Relaxed point defects in BiYNa2Te4 (P2/m)

Each is one defect in a periodic cell, named by the atoms that it adds and removes. Nearby atoms may have rearranged, and its site needn't be the most stable one. Unless it was free, the lattice is the bulk crystal's, which may come from another functional.

One interstitial H atom (Bi4HNa8Te16Y4, net moment 1 μB), relaxed in r2SCAN+rVV10 with the lattice free:
33
Lattice="5.1929 0 7.4877 7.7374 8.8081 0.0347 -7.7374 8.8081 -0.0347" pbc="T T T"
Bi -0.04 8.81 0.019
Te -2.584 4.369 1.707
Te -2.584 13.251 1.707
Te 1.355 2.215 1.786
Te 1.36 6.626 1.761
Te -2.604 8.81 1.757
Te 1.36 10.995 1.761
Te 1.355 15.406 1.786
Te 5.223 8.81 1.92
Na 2.629 4.411 3.732
Na -1.231 6.578 3.701
Na 2.592 8.811 3.739
Na -1.231 11.043 3.701
Na 2.629 13.21 3.732
Na 6.495 6.49 3.755
Na 10.328 8.81 3.804
Na 6.495 11.131 3.755
Te 7.66 8.81 5.636
Te 3.932 2.197 5.682
Te 7.839 4.432 5.748
Te 3.88 6.607 5.685
Te 0.07 8.81 5.711
Te 3.88 11.014 5.685
Te 7.839 13.189 5.748
Te 3.932 15.424 5.683
H 9.78 8.81 7.1
Bi -2.471 8.81 7.446
Bi 5.224 4.417 7.476
Y 1.35 6.582 7.469
Y 9.112 6.734 7.458
Y 9.112 10.887 7.458
Y 1.35 11.039 7.469
Bi 5.224 13.204 7.476
